Relaxed surfaces of Cu3S5ZnMn (R3m)

Miller indices refer to the conventional cell with roughly a = 3.7 Å, c = 45.8 Å. A slab's termination, or an adsorbate's site, needn't be the most stable one. Unless it was free, the lattice is the bulk crystal's, which may come from another functional.

A (0001) slab (6 Cu, 2 Mn, 10 S and 2 Zn atoms), relaxed in r2SCAN with the first 6 atoms held:
20
Lattice="3.7364 0 0 0 6.4498 0 0 0 27.2428" pbc="T T F"
Mn 0 2.756 11.253
Mn 1.868 5.981 11.253
S 0 2.871 13.587
S 1.868 6.096 13.587
Cu 0 0.719 14.242
Cu 1.868 3.944 14.242
S 0 0.636 7.167
S 1.868 3.861 7.167
Zn 1.868 1.705 7.842
Zn 0 4.93 7.842
S 1.868 1.693 10.352
S 0 4.918 10.352
S 0 0.774 16.478
S 1.868 3.999 16.478
Cu 1.868 1.848 17.213
Cu 0 5.073 17.213
S 1.868 1.877 19.524
Cu 0 2.948 19.523
S 0 5.102 19.524
Cu 1.868 6.173 19.523

A (0 1 -1 11) slab (30 Cu, 10 Mn, 50 S and 10 Zn atoms), relaxed in r2SCAN with the first 48 atoms held:
100
Lattice="7.4539 0 0 2.1054 19.2421 0 0 0 28.8538" pbc="T T F"
S 4.019 13.18 11.465
S 7.746 13.18 11.465
Cu 3.959 6.427 11.673
Cu 7.686 6.427 11.673
S 2.095 5.246 12.126
S 5.822 5.246 12.126
Mn 4.025 17.754 12.265
Mn 7.752 17.754 12.265
S 2.155 16.335 12.529
S 5.882 16.335 12.529
Cu 2.135 9.4 12.627
Cu 5.862 9.4 12.627
S 3.998 8.185 13.054
S 7.725 8.185 13.054
Cu 3.884 1.504 13.278
Cu 7.611 1.504 13.278
S 2.019 0.327 13.734
S 5.746 0.327 13.734
Zn 4.01 12.496 13.655
Zn 7.736 12.496 13.655
S 2.147 11.208 14.027
S 5.873 11.208 14.027
Cu 2.086 4.455 14.235
Cu 5.813 4.455 14.235
S 3.949 3.274 14.688
S 7.676 3.274 14.688
Mn 2.152 15.783 14.827
Mn 5.879 15.783 14.827
S 4.009 14.363 15.091
S 7.736 14.363 15.091
Cu 3.989 7.428 15.189
Cu 7.716 7.428 15.189
S 2.125 6.213 15.616
S 5.852 6.213 15.616
Cu 4.117 18.774 15.84
Cu 7.844 18.774 15.84
Zn 2.137 10.524 16.218
Zn 5.864 10.524 16.218
S 2.251 17.598 16.296
S 5.978 17.598 16.296
S 4.001 9.237 16.589
S 7.727 9.237 16.589
Cu 3.94 2.484 16.797
Cu 7.667 2.484 16.797
S 2.076 1.302 17.25
S 5.803 1.302 17.25
Mn 4.007 13.811 17.389
Mn 7.733 13.811 17.389
S 0.268 0.749 7.333
S 3.995 0.749 7.333
Mn 2.144 1.996 7.743
Mn 5.871 1.996 7.743
S 2.048 4.193 8.382
S 5.775 4.193 8.382
Cu 3.911 4.886 9.282
Cu 7.638 4.886 9.282
S 3.948 7.074 9.426
S 7.675 7.074 9.426
Mn 0.137 0.357 9.66
Mn 3.864 0.357 9.66
Cu 2.084 8.068 9.675
Cu 5.811 8.068 9.675
S 4.108 18.281 10.021
S 7.835 18.281 10.021
S 2.127 10.074 10.407
S 5.854 10.074 10.407
Cu 2.049 3.474 10.646
Cu 5.776 3.474 10.646
Cu 3.99 11.139 10.655
Cu 7.717 11.139 10.655
S 3.91 2.227 11.122
S 7.637 2.227 11.122
Zn 2.157 14.368 11.576
Zn 5.884 14.368 11.576
Cu 2.124 5.476 17.743
Cu 5.851 5.476 17.743
S 2.154 12.414 17.652
S 5.881 12.414 17.652
S 3.987 4.266 18.157
S 7.714 4.266 18.157
Cu 2.355 16.725 18.393
Cu 6.082 16.725 18.393
Zn 3.997 8.061 18.462
Zn 7.724 8.061 18.462
S 4.221 15.58 18.764
S 7.948 15.58 18.764
Cu 2.146 0.434 19.321
Cu 5.873 0.434 19.321
S 2.134 7.257 19.371
S 5.861 7.257 19.371
S 2.386 18.553 19.662
S 6.112 18.553 19.662
Cu 3.997 3.472 20.313
Cu 7.724 3.472 20.313
S 2.133 2.289 20.476
S 5.86 2.289 20.476
Zn 2.136 5.822 21.152
Zn 5.863 5.822 21.152
S 4 5.003 22.017
S 7.727 5.003 22.017

A (11-20) slab (18 Cu, 6 Mn, 30 S and 6 Zn atoms), relaxed in r2SCAN:
60
Lattice="6.4498 0 0 2.3895 15.2499 0 0 0 23.621" pbc="T T F"
S 3.305 11.388 6.828
S 7.917 14.695 6.824
S 5.477 8.215 6.913
S 3.227 2.027 7.258
S 1.003 5.079 7.302
Zn 3.56 9.23 7.472
Mn 7.858 12.534 7.476
Cu 5.618 6.164 7.699
Cu 5.988 15.144 7.709
Cu 1.383 3.02 7.756
Zn 6.515 8.913 8.836
Mn 4.342 12.181 8.791
S 6.529 11.291 8.939
Cu 8.734 15.166 8.876
Cu 4.291 2.908 8.979
Cu 2.232 5.856 8.982
S 2.251 8.166 8.976
S 6.411 2.165 9.148
S 4.438 14.499 9.099
S 4.362 5.134 9.154
S 5.505 8.198 10.833
S 3.329 11.308 10.789
S 7.719 14.532 10.829
S 3.242 2.197 10.886
S 1.192 5.148 10.891
Zn 3.318 8.943 10.89
Mn 7.583 12.183 10.898
Cu 5.561 15.19 10.949
Cu 1.109 2.906 10.953
Cu 5.509 5.905 10.95
S 6.467 2.197 12.744
Cu 4.334 2.906 12.676
S 4.417 5.147 12.739
Cu 2.285 5.905 12.679
Zn 6.543 8.942 12.74
Mn 4.358 12.183 12.732
Cu 8.787 15.189 12.682
S 2.28 8.198 12.797
S 6.554 11.308 12.841
S 4.494 14.531 12.801
S 3.187 2.165 14.482
S 1.137 5.134 14.476
S 7.664 14.499 14.532
Cu 5.458 5.856 14.648
Cu 1.068 2.908 14.65
S 5.476 8.166 14.653
S 3.303 11.29 14.692
Zn 3.289 8.913 14.794
Mn 7.566 12.18 14.839
Cu 5.51 15.166 14.754
Cu 4.61 3.019 15.874
Cu 2.394 6.163 15.931
Cu 2.765 15.142 15.92
Zn 6.784 9.229 16.157
Mn 4.631 12.534 16.154
S 4.229 5.078 16.327
S 6.454 2.025 16.371
S 2.252 8.215 16.716
S 6.528 11.387 16.802
S 4.694 14.695 16.807

A (01-18) slab (12 Cu, 4 Mn, 20 S and 4 Zn atoms, net moment 0.5 μB), relaxed in r2SCAN with the first 14 atoms held:
40
Lattice="3.7364 0 0 0 17.6264 0 0 0 25.2374" pbc="T T F"
S 1.868 6.083 10.976
Cu 1.868 1.873 11.065
S 0 9.183 11.446
Cu 0 4.975 11.573
Cu 1.868 8.079 12.046
S 1.868 12.635 12.066
Mn 0 11.26 12.517
S 0 15.897 12.72
Zn 1.868 14.673 13.248
S 1.868 1.401 13.281
S 0 4.466 13.766
Cu 0 0.256 13.855
S 1.868 7.566 14.236
Cu 1.868 3.357 14.363
S 0 1.618 6.927
Zn 1.868 0.875 7.908
S 1.868 4.613 7.93
Cu 0 3.457 8.252
S 0 7.719 8.375
Cu 1.868 6.629 8.793
S 1.868 10.886 8.8
S 0 14.253 9.104
Cu 0 9.766 9.253
Mn 1.868 12.995 9.68
S 1.868 17.482 9.932
Zn 0 16.183 10.378
S 0 3.003 10.503
Cu 0 6.457 14.941
S 0 10.808 14.85
Zn 0 12.925 15.526
Mn 1.868 9.496 15.561
S 1.868 14.153 15.62
Cu 1.868 16.319 16.048
S 0 17.424 16.125
Cu 0 1.901 16.567
S 1.868 2.945 16.669
Cu 1.868 5.112 16.77
S 0 6.095 17.263
Mn 0 8.331 17.652
S 1.868 9.637 17.905
